Relaxed structures: Cmcm ZrGe2(001) on I-42d AgAlTe2(110)

4 cells of ZrGe2(001) on 2 of AgAlTe2(110), with [110] along [1-11]; the film is strained by −1.9% and −4.7% in the plane and +2.6% along its normal. The learned potential PET-MAD placed the film on the substrate, for up to three pairs of terminations. DFT then relaxed up to 6 Å on each side of the interface, with the rest of the substrate held and the rest of the film rigid, and the same atoms of each slab alone.

The interface (18 Ag, 18 Al, 56 Ge, 36 Te and 28 Zr atoms), relaxed in r2SCAN+rVV10:
156
Lattice="7.5008 0 0 3.2092 14.3747 0 0 0 46.08" pbc="T T F"
Te 7.702 2.845 6.761
Te 5.556 10.032 6.761
Te 2.62 6.29 7.408
Te 7.975 13.478 7.408
Ag 7.16 0.499 8.029
Al 2.142 3.804 8.023
Ag 5.014 7.686 8.029
Al 7.497 10.992 8.023
Ag 6.844 3.458 9.31
Ag 4.699 10.646 9.31
Te 3.977 2.705 9.499
Te 9.332 9.892 9.499
Al 3.734 0.082 9.587
Al 9.089 7.269 9.587
Te 6.652 6.293 9.734
Te 4.506 13.481 9.734
Te 2.865 6.362 11.722
Te 8.22 13.549 11.722
Al 0 0 11.813
Ag 2.677 3.594 11.813
Al 5.355 7.187 11.813
Ag 8.033 10.781 11.813
Te 7.579 2.622 11.904
Te 5.434 9.81 11.904
Te 6.507 6.216 13.963
Te 4.361 13.403 13.963
Ag 3.75 0 14.054
Te 3.938 2.768 14.145
Al 6.428 3.594 14.054
Ag 1.605 7.187 14.054
Te 9.293 9.956 14.145
Al 4.282 10.781 14.054
Te 7.688 2.768 16.204
Te 5.542 9.956 16.204
Ag 0 0 16.295
Al 2.677 3.594 16.295
Ag 5.355 7.187 16.295
Al 8.033 10.781 16.295
Te 2.756 6.216 16.386
Te 8.111 13.403 16.386
Te 3.829 2.622 18.445
Te 9.184 9.81 18.445
Al 3.75 0 18.535
Ag 6.428 3.594 18.535
Al 1.605 7.187 18.535
Ag 4.282 10.781 18.535
Te 6.615 6.362 18.626
Te 4.469 13.549 18.626
Te 2.922 6.195 20.573
Ag 8.01 11.019 20.644
Te 5.526 9.765 20.723
Al 0.034 0.122 20.766
Te 7.651 2.736 20.843
Al 5.361 7.149 20.793
Te 8.206 13.735 20.793
Ag 2.872 3.383 21.012
Ag 8.886 7.088 22.637
Al 4.25 10.747 22.737
Te 9.308 9.854 22.791
Te 4.329 13.372 22.924
Al 6.428 3.712 22.977
Te 6.296 6.321 23.096
Te 4.064 2.639 23.405
Ag 6.996 14.181 23.409
Te 7.916 2.644 24.805
Te 5.541 10.139 24.904
Te 2.631 6.589 25.112
Al 8.164 10.141 25.137
Al 2.628 3.977 25.228
Te 8.765 12.889 25.444
Ag 5.085 13.579 25.691
Ag 5.36 7.522 26.04
Ge 6.098 5.535 27.507
Ge 5.219 2.064 27.563
Zr 8.546 6.954 27.645
Ge 6.891 9.362 27.567
Ge 7.213 13.095 27.599
Ge 1.977 1.026 27.66
Zr 7.759 3.317 27.682
Ge 2.778 4.496 27.688
Ge 3.477 8.392 27.705
Zr 9.359 10.664 27.718
Ge 4.385 11.896 27.683
Zr 10.143 14.184 27.745
Ge 3.145 6.447 29.422
Zr 5.629 7.717 29.459
Zr 4.023 0.553 29.622
Ge 6.676 1.769 29.609
Ge 2.324 2.842 29.557
Zr 4.85 4.114 29.55
Ge 7.524 5.331 29.575
Ge 8.36 8.907 29.573
Ge 3.935 10.063 29.572
Zr 6.434 11.297 29.564
Ge 9.085 12.552 29.576
Ge 4.708 13.663 29.554
Ge 1.949 1.058 31.525
Ge 5.058 2.202 31.523
Zr 7.777 3.377 31.522
Ge 2.764 4.657 31.463
Ge 5.861 5.79 31.479
Zr 8.593 6.963 31.493
Ge 3.574 8.238 31.473
Ge 6.663 9.341 31.481
Zr 9.373 10.565 31.523
Ge 4.36 11.851 31.494
Ge 7.458 12.959 31.502
Zr 10.178 14.159 31.516
Zr 4.009 0.551 33.431
Ge 6.723 1.725 33.43
Ge 2.329 2.851 33.43
Zr 4.811 4.145 33.431
Ge 7.525 5.319 33.43
Ge 3.131 6.445 33.43
Zr 5.614 7.739 33.431
Ge 8.328 8.912 33.43
Ge 3.934 10.038 33.43
Zr 6.416 11.332 33.431
Ge 9.13 12.506 33.43
Ge 4.736 13.632 33.43
Zr 7.79 3.369 35.313
Zr 8.592 6.963 35.313
Zr 9.394 10.557 35.313
Zr 10.196 14.15 35.313
Ge 1.967 1.063 35.365
Ge 5.039 2.191 35.352
Ge 2.769 4.656 35.365
Ge 5.842 5.785 35.352
Ge 3.571 8.25 35.365
Ge 6.644 9.378 35.352
Ge 4.373 11.844 35.365
Ge 7.446 12.972 35.352
Ge 6.711 1.738 37.236
Ge 7.514 5.331 37.236
Ge 8.316 8.925 37.236
Ge 9.118 12.518 37.236
Zr 4.026 0.53 37.322
Zr 4.828 4.124 37.322
Zr 5.63 7.718 37.322
Zr 6.433 11.311 37.322
Ge 2.323 2.857 37.382
Ge 3.125 6.45 37.382
Ge 3.927 10.044 37.382
Ge 4.729 13.638 37.382
Zr 7.74 3.382 39.118
Zr 8.543 6.976 39.118
Zr 9.345 10.569 39.118
Zr 10.147 14.163 39.118
Ge 1.959 1.071 39.218
Ge 2.762 4.665 39.218
Ge 3.564 8.259 39.218
Ge 4.366 11.852 39.218
Ge 5.308 2.078 39.339
Ge 6.11 5.672 39.339
Ge 6.912 9.266 39.339
Ge 7.715 12.859 39.339

The strained slab of Cmcm ZrGe2(001) alone (56 Ge and 28 Zr atoms), relaxed in r2SCAN+rVV10:
84
Lattice="7.5008 0 0 3.2092 14.3747 0 0 0 25.6" pbc="T T F"
Ge 5.298 2.103 6.927
Ge 6.101 5.697 6.927
Ge 6.903 9.29 6.927
Ge 7.705 12.884 6.927
Ge 1.955 1.086 7.032
Ge 2.757 4.679 7.032
Ge 3.56 8.273 7.031
Ge 4.362 11.867 7.031
Zr 7.741 3.405 7.125
Zr 8.543 6.998 7.125
Zr 9.346 10.592 7.125
Zr 10.148 14.186 7.125
Zr 4.037 0.534 8.894
Ge 2.34 2.876 8.857
Zr 4.839 4.127 8.894
Ge 3.142 6.47 8.857
Zr 5.642 7.721 8.894
Ge 3.945 10.063 8.857
Zr 6.444 11.315 8.894
Ge 4.747 13.657 8.857
Ge 6.723 1.751 8.981
Ge 7.526 5.345 8.981
Ge 8.328 8.938 8.981
Ge 9.13 12.532 8.981
Ge 1.97 1.059 10.858
Ge 5.053 2.187 10.861
Zr 7.786 3.378 10.885
Ge 2.772 4.653 10.858
Ge 5.855 5.781 10.861
Zr 8.588 6.971 10.885
Ge 3.574 8.246 10.858
Ge 6.658 9.375 10.861
Zr 9.391 10.565 10.885
Ge 4.377 11.84 10.858
Ge 7.46 12.968 10.861
Zr 10.193 14.159 10.885
Zr 4.016 0.552 12.801
Ge 6.73 1.726 12.799
Ge 2.336 2.852 12.799
Zr 4.819 4.146 12.801
Ge 7.532 5.319 12.799
Ge 3.139 6.446 12.799
Zr 5.621 7.739 12.801
Ge 8.335 8.913 12.799
Ge 3.941 10.039 12.799
Zr 6.423 11.333 12.801
Ge 9.137 12.507 12.799
Ge 4.743 13.633 12.799
Ge 1.974 1.063 14.734
Ge 5.046 2.192 14.721
Zr 7.797 3.37 14.682
Ge 2.776 4.657 14.734
Ge 5.849 5.785 14.721
Zr 8.599 6.964 14.682
Ge 3.578 8.251 14.734
Ge 6.651 9.379 14.721
Zr 9.401 10.557 14.682
Ge 4.381 11.845 14.734
Ge 7.453 12.973 14.721
Zr 10.204 14.151 14.682
Ge 6.719 1.738 16.605
Ge 7.521 5.332 16.605
Ge 8.323 8.926 16.605
Ge 9.126 12.519 16.605
Zr 4.033 0.531 16.691
Zr 4.835 4.125 16.691
Zr 5.638 7.718 16.691
Zr 6.44 11.312 16.691
Ge 2.33 2.857 16.751
Ge 3.132 6.451 16.751
Ge 3.934 10.045 16.751
Ge 4.737 13.638 16.751
Zr 7.748 3.383 18.488
Zr 8.55 6.976 18.488
Zr 9.352 10.57 18.488
Zr 10.155 14.164 18.488
Ge 1.967 1.072 18.588
Ge 2.769 4.666 18.588
Ge 3.571 8.259 18.588
Ge 4.374 11.853 18.588
Ge 5.315 2.079 18.708
Ge 6.117 5.673 18.708
Ge 6.92 9.267 18.708
Ge 7.722 12.86 18.708
